Triclinic KRb3Li4Te4 from first principles

This crystal was modelled from RbLiTe (P4/nmm; itself a constructed crystal) by replacing 25% of the Rb by K in an ordered pattern, then rearranging the K and Rb atoms into a pattern of space group P-1.

The geometry is from HSE06 (our DFT code, 420 eV cutoff) under symmetry constraints. Single-point runs followed with G0W0@r2SCAN (VASP). Values from r2SCAN (our DFT code) follow a separate relaxation.

Computing times, on virtual CPUs of a shared AMD EPYC server
Method | k-points | One run
HSE06 (our DFT code) | 3×3×2 | 2.9 min on 4 CPUs
HSE06 (VASP) | 2×2×2 | not given
r2SCAN (our DFT code) | 3×3×2 | 89 s on 2 CPUs
TASK (GPAW) | 3×3×2 | not given
r2SCAN+rVV10+SOC (our DFT code) | 3×3×2 | 66 s on 12 CPUs
HISS (our DFT code) | 2×2×1 | 60 s on 2 CPUs
G0W0@r2SCAN (VASP) | 2×2×1 | not given
evGW0@r2SCAN (VASP) | 2×2×1 | not given
One run is the wall time to compute the 24-atom cell from scratch, at fixed geometry with those k-points, plus any analysis of its bands, orbitals and charges, which differs between methods. Semilocal runs correct the energies, forces and stresses of HSE06 (VASP) for a coarse k-mesh, and a single run's time leaves them out.

The G0W0@r2SCAN gap is rough, as its basis and k-mesh aren't fully converged. Spin-orbit coupling is left out of the properties listed below, though the crystal holds Te.

Triclinic, P-1 (No. 2), with a = 9.307 Å, b = 9.308 Å, c = 9.840 Å, α = 90.0°, β = 90.0°, γ = 116.2°
Li 2i (0.375, 0.376, 0.377), 2i (0.123, 0.124, 0.125), 2i (0.126, 0.125, 0.625), 2i (0.626, 0.627, 0.127)
K 2i (0.712, 0.036, 0.624)
Rb 2i (0.208, 0.543, 0.125), 2i (0.206, 0.545, 0.625), 2i (0.706, 0.043, 0.125)
Te 2i (0.471, 0.276, 0.623), 2i (0.029, 0.218, 0.873), 2i (0.030, 0.217, 0.377), 2i (0.466, 0.281, 0.127)

Method | Band gap (eV) | Formation energy (eV/atom) | Volume per atom (Å³) | Harmonic-mean electron mass (m_e)
HSE06 | 3.12 | −1.194 | 31.86 | n/a
G0W0@r2SCAN | 3.82 | n/a | n/a | n/a
r2SCAN | 2.91 | −1.259 | 32.00 | 0.263

In HSE06 the gap is nearly direct in this ordered cell; the valence edge is mainly Te p; the conduction edge is mainly Te s. The self-consistent evGW0@r2SCAN in the program VASP gives a band gap of 3.88 eV. TASK in the program GPAW disagrees on the band gap, giving 4.84 eV.

At 0 K, PBEsol+D4 in our DFT code finds no imaginary vibration at the zone centre.